Relaxed structures from a DFT study of the reaction N-H* + Ir(acac)3 → N-Ir(acac)2* + Hacac (first ligand exchange) on β-Si3N4(0001) with 6.0 NH2 and 6.0 NH per nm²

They can include metastable forms and reference structures, such as a clean host or a free molecule. Learned potentials proposed many of the starting structures, and made any amorphous part.

A slab (C10H58IrN69O4Si45), relaxed in r2SCAN+rVV10 with the first 60 atoms held:
187
Lattice="13.1581 0 0 -6.5791 11.3953 0 0 0 27.5" pbc="T T F"
H 10.907 0.976 6
H 6.859 1.361 6
H 1.971 1.461 6
H 4.328 4.775 6
H 0.28 5.159 6
H 8.55 5.26 6
H -2.251 8.573 6
H 6.859 8.958 6
H 1.971 9.058 6
H 4.546 1.866 6.36
H -0.657 2.727 6.36
H 9.269 3.005 6.359
H -2.033 5.664 6.36
H 5.922 6.525 6.36
H 2.689 6.803 6.359
H 4.546 9.463 6.36
H -0.657 10.323 6.36
H -3.89 10.602 6.359
N 8.772 0 7.197
Si 10.487 0.212 7.197
Si 7.731 1.379 7.197
Si 1.52 2.207 7.197
N -0.203 2.392 7.197
N 4.609 2.426 7.197
N 8.752 2.779 7.197
N 2.193 3.798 7.197
Si 3.908 4.011 7.197
Si 1.152 5.177 7.197
Si 8.099 6.006 7.197
N -1.97 6.225 7.197
N 6.376 6.191 7.197
N 2.173 6.577 7.197
N -4.386 7.597 7.197
Si -2.672 7.809 7.197
Si 7.731 8.975 7.197
Si 1.52 9.804 7.197
N -0.203 9.989 7.197
N 4.609 10.023 7.197
N -4.406 10.375 7.197
N 4.386 0 8.649
N 10.985 1.02 8.649
N 1.97 1.372 8.649
N 6.783 1.406 8.649
Si 5.059 1.591 8.649
Si -1.152 2.42 8.649
Si 9.251 3.586 8.649
N -2.193 3.799 8.649
N 4.406 4.818 8.649
N 0.203 5.205 8.649
N 8.549 5.171 8.649
Si -1.52 5.389 8.649
Si 5.427 6.218 8.649
Si 2.672 7.384 8.649
N 4.386 7.597 8.649
N -2.173 8.617 8.649
N 1.97 8.969 8.649
N 6.782 9.003 8.649
Si 5.059 9.188 8.649
Si -1.152 10.017 8.649
Si -3.908 11.183 8.649
Si 10.49 0.193 10.094
Si 7.742 1.389 10.098
Si 1.506 2.211 10.102
N -0.221 2.387 10.091
N 4.61 2.406 10.097
N 8.754 2.798 10.097
N 2.192 3.795 10.105
Si 3.91 3.997 10.088
Si 1.156 5.186 10.117
Si 8.09 6.015 10.099
N -1.953 6.216 10.106
N 6.369 6.205 10.082
N 2.177 6.589 10.096
N -4.384 7.604 10.123
Si -2.665 7.799 10.103
Si 7.739 8.993 10.104
Si 1.503 9.803 10.102
N -0.223 9.99 10.097
N 4.619 10.008 10.093
N -4.401 10.401 10.108
N 2.192 11.392 10.122
N 10.977 0.999 11.547
Si -1.193 2.414 11.53
N 4.434 4.804 11.515
Si 5.424 6.213 11.537
N 1.936 1.384 11.587
N 6.798 1.404 11.552
Si 5.08 1.58 11.55
Si 9.238 3.622 11.555
N 10.956 3.812 11.638
N 0.235 5.204 11.589
N 8.536 5.196 11.559
Si -1.477 5.39 11.567
Si 2.66 7.396 11.56
N 4.383 7.592 11.636
N -2.186 8.609 11.558
N 1.945 8.972 11.555
N 6.802 9.03 11.563
Si 5.079 9.173 11.55
Si -1.172 10.004 11.555
Si -3.924 11.208 11.578
N 4.378 0.001 11.661
N -0.205 2.447 12.913
N 4.609 2.47 12.929
N 8.757 2.725 12.936
N 6.432 6.234 12.91
N -0.17 10.003 12.941
N 4.552 10.029 12.925
Si 10.464 0.199 12.996
Si 7.729 1.358 13.01
Si 1.479 2.301 12.985
N 2.249 3.806 13.039
Si 3.934 4.042 12.976
Si 8.118 6.038 13.029
N -1.95 6.281 12.953
N 2.155 6.554 12.959
Si -2.664 7.832 13.033
Si 7.723 8.98 13.036
Si 1.524 9.791 13.021
N -4.439 10.384 12.994
Si 1.175 5.157 13.091
N -4.368 7.624 13.171
N 2.179 11.381 13.171
H 9.534 2.644 13.592
H -0.558 3.116 13.596
H 2.912 6.525 13.642
H 6.064 6.87 13.615
H 4.145 9.396 13.612
H -0.537 10.638 13.646
H 4.534 1.885 13.749
H -3.679 10.317 13.67
H -1.92 5.71 13.788
N 10.902 1.07 14.406
N 4.361 4.973 14.351
N 6.721 8.873 14.435
N 2.082 8.983 14.443
N 6.747 1.332 14.453
H 11.849 1.399 14.504
H 8.315 4.228 14.469
H 5.339 5.158 14.519
N 8.453 5.231 14.515
N -2.237 8.721 14.455
N 0.452 4.901 14.608
H 1.783 8.032 14.605
H -1.254 8.858 14.638
H 6.055 9.607 14.621
N 1.577 1.804 14.725
H 6.301 2.208 14.691
H 1.116 0.914 14.905
H 9.345 5.416 14.95
H -0.15 5.601 15.023
H 2.522 1.717 15.098
H 3.859 4.686 15.176
H 10.556 0.684 15.273
H 7.27 0.994 15.251
H -2.73 8.422 15.285
H 7.17 8.532 15.272
H 2.052 9.538 15.286
H 9.415 2.759 15.86
O -1.22 3.251 15.901
Ir 0.796 3.401 16.007
O 2.763 3.584 16.368
C 9.816 3.003 16.844
C 11.29 2.722 16.864
H 9.65 4.071 17.006
H 5.235 4.616 16.955
C 3.186 4.201 17.41
O 0.218 4.764 17.36
O 1.006 2.011 17.506
H 4.929 2.987 17.539
H 9.28 2.445 17.609
C 4.654 4.033 17.674
C 11.809 1.915 17.887
C -0.012 1.576 18.135
C 1.052 5.28 18.177
C 2.422 5.013 18.254
H 11.082 1.504 18.576
H 0.003 7.086 18.567
H 4.923 4.358 18.677
H -5.633 11.223 18.881
H 2.959 5.501 19.055
C 0.429 6.256 19.133
C 0.311 0.631 19.258
H 12.577 0.205 19.711
H -0.393 5.773 19.664
H 1.148 6.645 19.85
H 0.884 1.159 20.023

A slab (C10H58IrN69O4Si45), relaxed in r2SCAN+rVV10 with the first 60 atoms held:
187
Lattice="13.1581 0 0 -6.5791 11.3953 0 0 0 27.5" pbc="T T F"
H 10.907 0.976 6
H 6.859 1.361 6
H 1.971 1.461 6
H 4.328 4.775 6
H 0.28 5.159 6
H 8.55 5.26 6
H -2.251 8.573 6
H 6.859 8.958 6
H 1.971 9.058 6
H 4.546 1.866 6.36
H -0.657 2.727 6.36
H 9.269 3.005 6.359
H -2.033 5.664 6.36
H 5.922 6.525 6.36
H 2.689 6.803 6.359
H 4.546 9.463 6.36
H -0.657 10.323 6.36
H -3.89 10.602 6.359
N 8.772 0 7.197
Si 10.487 0.212 7.197
Si 7.731 1.379 7.197
Si 1.52 2.207 7.197
N -0.203 2.392 7.197
N 4.609 2.426 7.197
N 8.752 2.779 7.197
N 2.193 3.798 7.197
Si 3.908 4.011 7.197
Si 1.152 5.177 7.197
Si 8.099 6.006 7.197
N -1.97 6.225 7.197
N 6.376 6.191 7.197
N 2.173 6.577 7.197
N -4.386 7.597 7.197
Si -2.672 7.809 7.197
Si 7.731 8.975 7.197
Si 1.52 9.804 7.197
N -0.203 9.989 7.197
N 4.609 10.023 7.197
N -4.406 10.375 7.197
N 4.386 0 8.649
N 10.985 1.02 8.649
N 1.97 1.372 8.649
N 6.783 1.406 8.649
Si 5.059 1.591 8.649
Si -1.152 2.42 8.649
Si 9.251 3.586 8.649
N -2.193 3.799 8.649
N 4.406 4.818 8.649
N 0.203 5.205 8.649
N 8.549 5.171 8.649
Si -1.52 5.389 8.649
Si 5.427 6.218 8.649
Si 2.672 7.384 8.649
N 4.386 7.597 8.649
N -2.173 8.617 8.649
N 1.97 8.969 8.649
N 6.782 9.003 8.649
Si 5.059 9.188 8.649
Si -1.152 10.017 8.649
Si -3.908 11.183 8.649
Si 10.49 0.194 10.093
Si 7.741 1.388 10.098
Si 1.506 2.212 10.104
N -0.221 2.388 10.091
N 4.609 2.406 10.097
N 8.754 2.796 10.095
N 2.191 3.797 10.109
Si 3.91 3.998 10.089
Si 1.154 5.189 10.119
Si 8.089 6.016 10.096
N -1.952 6.214 10.103
N 6.369 6.207 10.083
N 2.178 6.589 10.096
N -4.383 7.605 10.128
Si -2.661 7.796 10.104
Si 7.739 8.994 10.105
Si 1.503 9.802 10.102
N -0.223 9.991 10.097
N 4.618 10.008 10.092
N -4.402 10.402 10.109
N 2.192 11.392 10.122
N 10.977 1 11.546
Si -1.194 2.417 11.529
N 4.439 4.802 11.518
Si 5.423 6.214 11.539
Si 5.075 9.174 11.549
N 1.934 1.386 11.591
N 6.798 1.405 11.551
Si 5.081 1.58 11.55
Si 9.239 3.618 11.551
N 10.954 3.813 11.635
N 0.23 5.215 11.589
N 8.533 5.191 11.554
Si -1.482 5.394 11.573
Si 2.657 7.394 11.562
N 4.381 7.592 11.637
N -2.176 8.603 11.56
N 1.944 8.971 11.555
N 6.8 9.033 11.564
Si -1.171 10.005 11.555
Si -3.924 11.211 11.58
N 4.378 0.001 11.659
N -0.208 2.45 12.912
N 4.606 2.467 12.93
N 8.751 2.731 12.933
N 6.434 6.248 12.914
N -0.169 10.01 12.94
N 4.546 10.027 12.925
Si 10.464 0.202 12.995
Si 7.732 1.36 13.008
Si 1.475 2.305 12.99
N 2.247 3.81 13.046
Si 3.931 4.041 12.976
Si 8.124 6.038 13.009
N -1.979 6.263 12.963
N 2.154 6.551 12.959
Si -2.665 7.827 13.032
Si 7.723 8.987 13.033
Si 1.524 9.793 13.019
N -4.432 10.384 12.995
Si 1.164 5.158 13.097
N -4.375 7.627 13.183
N 2.18 11.382 13.168
H 9.519 2.674 13.602
H -0.554 3.131 13.589
H 2.905 6.528 13.649
H 6.079 6.91 13.602
H 4.122 9.395 13.603
H -0.532 10.649 13.642
H 4.52 1.878 13.747
H -2.32 5.637 13.689
H -3.665 10.304 13.664
N 10.902 1.069 14.405
N 4.371 4.966 14.352
N 8.663 5.203 14.421
N -2.239 8.74 14.445
N 6.712 8.89 14.435
N 2.08 8.983 14.441
N 6.757 1.33 14.453
H 11.843 1.417 14.499
H 8.359 4.248 14.541
H 5.351 5.155 14.492
N 0.436 4.896 14.605
H 1.769 8.036 14.603
H -1.249 8.87 14.603
H 6.027 9.623 14.558
N 1.567 1.815 14.734
H 6.292 2.197 14.69
H 1.103 0.926 14.918
H -0.318 5.49 14.926
H 2.508 1.728 15.112
H 3.897 4.651 15.184
H 10.564 0.68 15.273
H 7.277 0.992 15.252
H 8.593 5.732 15.278
H -2.686 8.386 15.28
H 7.212 8.704 15.293
H 2.044 9.539 15.284
H 9.402 2.668 15.882
O -1.226 3.233 15.905
Ir 0.782 3.41 16.014
O 2.746 3.631 16.373
C 9.811 2.982 16.844
C 11.286 2.706 16.869
H 9.657 4.06 16.919
H 5.16 4.946 17.084
H 5.002 3.204 17.315
C 3.156 4.274 17.402
O 0.181 4.773 17.358
O 1.006 2.037 17.529
H 9.283 2.482 17.654
C 4.634 4.173 17.653
C 11.809 1.908 17.899
C -0.009 1.593 18.157
C 2.379 5.075 18.243
C 1.004 5.313 18.169
H -0.019 7.137 18.544
H 11.084 1.495 18.588
H 4.87 4.312 18.707
H -5.678 11.213 18.903
H 2.911 5.582 19.037
C 0.367 6.289 19.115
C 0.325 0.661 19.289
H -0.486 5.818 19.607
H 12.595 0.288 19.795
H 1.067 6.653 19.863
H 0.961 1.181 20.008

A slab (C10H58IrN69O4Si45), relaxed in r2SCAN+rVV10 with the first 60 atoms held:
187
Lattice="13.1581 0 0 -6.5791 11.3953 0 0 0 27.5" pbc="T T F"
H 10.907 0.976 6
H 6.859 1.361 6
H 1.971 1.461 6
H 4.328 4.775 6
H 0.28 5.159 6
H 8.55 5.26 6
H -2.251 8.573 6
H 6.859 8.958 6
H 1.971 9.058 6
H 4.546 1.866 6.36
H -0.657 2.727 6.36
H 9.268 3.005 6.359
H -2.033 5.664 6.36
H 5.922 6.525 6.36
H 2.69 6.803 6.359
H 4.546 9.463 6.36
H -0.657 10.323 6.36
H -3.89 10.602 6.359
N 8.772 0 7.197
Si 10.487 0.212 7.197
Si 7.731 1.378 7.197
Si 1.52 2.207 7.197
N -0.203 2.392 7.197
N 4.609 2.426 7.197
N 8.752 2.779 7.197
N 2.193 3.798 7.197
Si 3.908 4.011 7.197
Si 1.152 5.177 7.197
Si 8.099 6.006 7.197
N -1.97 6.225 7.197
N 6.376 6.19 7.197
N 2.173 6.577 7.197
N -4.386 7.597 7.197
Si -2.672 7.809 7.197
Si 7.731 8.975 7.197
Si 1.52 9.804 7.197
N -0.203 9.989 7.197
N 4.609 10.023 7.197
N -4.406 10.375 7.197
N 4.386 0 8.649
N 10.985 1.02 8.649
N 1.97 1.372 8.649
N 6.782 1.406 8.649
Si 5.059 1.591 8.649
Si -1.152 2.42 8.649
Si 9.251 3.586 8.649
N -2.193 3.798 8.649
N 4.406 4.818 8.649
N 0.203 5.205 8.649
N 8.549 5.171 8.649
Si -1.52 5.39 8.649
Si 5.427 6.218 8.649
Si 2.672 7.384 8.649
N 4.386 7.597 8.649
N -2.173 8.617 8.649
N 1.97 8.969 8.649
N 6.782 9.003 8.649
Si 5.059 9.188 8.649
Si -1.152 10.017 8.649
Si -3.908 11.183 8.649
N 8.774 0 10.109
Si 10.49 0.198 10.103
Si 7.74 1.387 10.089
Si 1.499 2.205 10.105
N -0.229 2.383 10.109
N 4.598 2.412 10.083
N 8.769 2.789 10.098
N 2.184 3.797 10.128
Si 3.903 3.997 10.096
Si 1.157 5.192 10.105
Si 8.086 6.011 10.098
N -1.962 6.207 10.097
N 6.359 6.183 10.096
N 2.173 6.598 10.104
N -4.383 7.598 10.123
Si -2.661 7.796 10.102
Si 7.745 8.988 10.094
Si 1.509 9.801 10.119
N -0.217 9.987 10.096
N 4.621 10.01 10.091
N -4.398 10.391 10.093
N 6.779 1.444 11.517
Si 5.064 1.589 11.54
N 6.803 9.007 11.547
Si 5.082 9.152 11.529
N 10.992 0.983 11.588
N 1.935 1.372 11.564
Si -1.168 2.393 11.579
Si 9.248 3.611 11.551
N 4.396 4.794 11.554
N 0.216 5.209 11.561
N 8.542 5.186 11.552
Si -1.501 5.379 11.556
Si 5.405 6.192 11.551
Si 2.648 7.415 11.574
N 4.378 7.579 11.635
N -2.163 8.594 11.556
N 1.948 8.989 11.59
Si -1.153 9.999 11.563
Si -3.904 11.203 11.55
N -2.187 11.393 11.638
N 10.967 3.791 11.66
N 4.529 2.448 12.914
N 8.715 2.758 12.932
N -2.007 6.244 12.94
N 6.417 6.214 12.934
N 4.558 9.989 12.91
N -4.379 10.318 12.927
N 8.738 0.045 13.043
Si 10.427 0.127 12.987
Si 7.693 1.385 12.976
Si 1.514 2.196 13.034
N -0.198 2.366 12.995
Si 3.867 4.017 13.009
Si 1.132 5.174 13.033
Si 8.113 6.016 13.01
N 2.142 6.552 12.964
Si -2.665 7.818 13.021
Si 7.749 8.961 12.998
N -0.171 9.985 12.959
Si 1.531 9.829 13.097
N 2.161 3.794 13.183
N -4.37 7.593 13.171
H 4.129 1.809 13.6
H -2.379 5.61 13.643
H 6.081 6.906 13.604
H 4.139 9.351 13.587
H -3.619 10.266 13.604
H -0.527 10.648 13.647
H 9.275 2.97 13.746
H -0.512 3.07 13.663
H 2.854 6.571 13.692
N 6.665 1.29 14.345
N 2.104 1.368 14.434
N 4.32 4.901 14.421
N 0.128 5.084 14.445
N -2.239 8.704 14.443
N 6.774 8.906 14.405
H 6.005 2.037 14.495
H 5.299 5.117 14.54
N 8.624 5.185 14.455
H 6 9.545 14.493
H 1.815 0.407 14.556
H -0.481 5.874 14.604
H -1.262 8.907 14.604
N 2.119 9.345 14.612
N 10.826 0.453 14.723
H 8.109 4.346 14.686
H 11.831 0.48 14.892
H 1.985 8.398 14.943
H 10.449 1.319 15.104
H 7.155 1.008 15.178
H 2.024 1.891 15.295
H 3.9 4.572 15.279
H 0.659 4.874 15.28
H 8.651 5.802 15.257
H -2.7 8.393 15.287
H 7.279 8.815 15.276
H 6.156 6.818 15.906
O 4.368 8.722 15.917
Ir 3.242 10.395 16.012
O 8.691 0.626 16.347
H 4.774 6.341 16.875
C 5.64 7.005 16.85
C 5.154 8.425 16.876
H 6.406 2.162 17.038
H 8.023 2.826 17.281
C 7.926 0.696 17.373
O 2.323 9.232 17.365
O 4.332 11.267 17.522
C 7.33 2.055 17.616
H 6.301 6.776 17.685
C 5.605 9.28 17.893
C 1.437 9.705 18.149
C 5.223 10.604 18.146
C 0.994 11.031 18.211
H 0.246 7.981 18.493
H 6.327 8.857 18.578
H 7.089 2.202 18.667
H -0.212 0.856 18.865
H 0.284 11.262 18.993
C 0.842 8.686 19.077
C 5.883 11.359 19.266
H 1.64 8.115 19.555
H 0.209 9.14 19.835
H 6.621 10.758 19.793
H 11.7 0.303 19.97

A slab (C10H58IrN69O4Si45), relaxed in r2SCAN+rVV10 with the first 60 atoms held:
187
Lattice="13.1581 0 0 -6.5791 11.3953 0 0 0 27.5" pbc="T T F"
H 10.907 0.976 6
H 6.859 1.361 6
H 1.971 1.461 6
H 4.328 4.775 6
H 0.28 5.159 6
H 8.55 5.26 6
H -2.251 8.573 6
H 6.859 8.958 6
H 1.971 9.058 6
H 4.546 1.866 6.36
H -0.657 2.727 6.36
H 9.268 3.005 6.359
H -2.033 5.664 6.36
H 5.922 6.525 6.36
H 2.69 6.803 6.359
H 4.546 9.463 6.36
H -0.657 10.323 6.36
H -3.89 10.602 6.359
N 8.772 0 7.197
Si 10.487 0.212 7.197
Si 7.731 1.378 7.197
Si 1.52 2.207 7.197
N -0.203 2.392 7.197
N 4.609 2.426 7.197
N 8.752 2.779 7.197
N 2.193 3.798 7.197
Si 3.908 4.011 7.197
Si 1.152 5.177 7.197
Si 8.099 6.006 7.197
N -1.97 6.225 7.197
N 6.376 6.19 7.197
N 2.173 6.577 7.197
N -4.386 7.597 7.197
Si -2.672 7.809 7.197
Si 7.731 8.975 7.197
Si 1.52 9.804 7.197
N -0.203 9.989 7.197
N 4.609 10.023 7.197
N -4.406 10.375 7.197
N 4.386 0 8.649
N 10.985 1.02 8.649
N 1.97 1.372 8.649
N 6.782 1.406 8.649
Si 5.059 1.591 8.649
Si -1.152 2.42 8.649
Si 9.251 3.586 8.649
N -2.193 3.798 8.649
N 4.406 4.818 8.649
N 0.203 5.205 8.649
N 8.549 5.171 8.649
Si -1.52 5.39 8.649
Si 5.427 6.218 8.649
Si 2.672 7.384 8.649
N 4.386 7.597 8.649
N -2.173 8.617 8.649
N 1.97 8.969 8.649
N 6.782 9.003 8.649
Si 5.059 9.188 8.649
Si -1.152 10.017 8.649
Si -3.908 11.183 8.649
Si 10.492 0.201 10.102
Si 7.738 1.39 10.101
Si 1.505 2.209 10.103
N -0.219 2.393 10.095
N 4.615 2.412 10.094
N 8.76 2.792 10.095
N 2.192 3.801 10.134
Si 3.914 3.998 10.101
Si 1.157 5.19 10.104
Si 8.086 6.006 10.102
N -1.963 6.211 10.094
N 6.362 6.191 10.092
N 2.18 6.592 10.094
N -4.387 7.598 10.132
Si -2.666 7.797 10.102
Si 7.737 8.988 10.103
Si 1.506 9.803 10.105
N -0.219 9.986 10.096
N 4.615 10.009 10.096
N -4.401 10.391 10.096
N 2.193 11.393 10.128
N 4.383 0 11.643
N 10.994 0.999 11.555
N 1.951 1.381 11.56
N 6.794 1.424 11.552
Si 5.076 1.585 11.554
Si -1.163 2.408 11.558
Si 9.243 3.601 11.559
N 10.962 3.797 11.648
N 4.418 4.797 11.555
N 0.215 5.226 11.56
N 8.528 5.175 11.557
Si -1.508 5.384 11.555
Si 5.418 6.206 11.551
Si 2.672 7.399 11.553
N 4.389 7.595 11.642
N -2.171 8.599 11.557
N 1.945 8.969 11.569
N 6.795 9.021 11.559
Si 5.074 9.182 11.555
Si -1.169 10.005 11.553
Si -3.915 11.203 11.557
N -0.154 2.435 12.937
N 4.561 2.445 12.935
N 8.747 2.728 12.944
N -2.041 6.246 12.93
N 6.424 6.234 12.932
N 2.211 6.503 12.935
N -0.17 10.026 12.937
N 4.549 10.042 12.935
N -4.406 10.328 12.942
Si 10.477 0.228 13.02
Si 7.717 1.364 13.02
Si 1.538 2.214 13.025
Si 3.907 4.019 13.017
Si 1.146 5.161 13.023
Si 8.117 6.015 13.018
Si -2.684 7.828 13.023
Si 7.721 8.968 13.023
Si 1.52 9.834 13.021
N 8.772 0.006 13.159
N 2.201 3.802 13.196
N -4.39 7.605 13.19
H 4.154 1.812 13.623
H 9.509 2.668 13.62
H -0.501 3.093 13.634
H -2.466 5.614 13.608
H 2.986 6.413 13.595
H 6.081 6.913 13.61
H -3.65 10.286 13.625
H -0.524 10.688 13.626
H 4.255 9.42 13.683
H 1.784 7.905 14.218
N 10.927 1.115 14.424
N 6.722 1.262 14.42
N 2.092 1.38 14.436
N 4.387 4.923 14.41
N 0.125 5.145 14.416
N 8.667 5.177 14.426
H -0.582 5.871 14.402
N -2.231 8.718 14.433
N 6.724 8.9 14.438
H 11.912 1.307 14.544
H 8.355 4.224 14.547
H 5.371 5.145 14.478
N 1.885 8.899 14.461
H 1.775 0.429 14.564
H 6.059 1.989 14.635
H -1.247 8.894 14.583
H 6.098 9.67 14.625
H 7.154 0.853 15.235
H 10.511 0.709 15.254
H 1.997 1.917 15.288
H 4.037 4.561 15.284
H 0.649 5.224 15.277
H 8.6 5.704 15.285
H -2.669 8.388 15.282
H 7.219 8.624 15.274
H 8.799 2.231 16.151
H 2.269 4.544 16.329
Ir 2.287 9.09 16.289
O 2.417 11.112 16.274
O 2.137 7.087 16.381
C 9.011 1.884 17.162
C 2.877 6.419 17.177
C 8.68 0.424 17.294
H 10.083 2.026 17.327
C 2.492 4.971 17.308
O 3.879 9.259 17.549
H 3.265 4.381 17.797
H 8.468 2.488 17.887
H 1.577 4.904 17.903
C 3.957 6.9 17.929
C 4.413 8.217 18.052
O 1.435 9.009 18.144
H 6.423 8.901 18.176
H 4.51 6.156 18.485
C 1.498 11.369 18.473
C 5.659 8.498 18.845
C 1.182 10.054 18.825
H 7.825 0.736 19.197
H 6.047 7.606 19.332
H 5.452 9.265 19.592
H -0.542 9.404 19.887
C 0.458 9.782 20.113
H 0.979 9.002 20.669
H 0.367 10.674 20.729
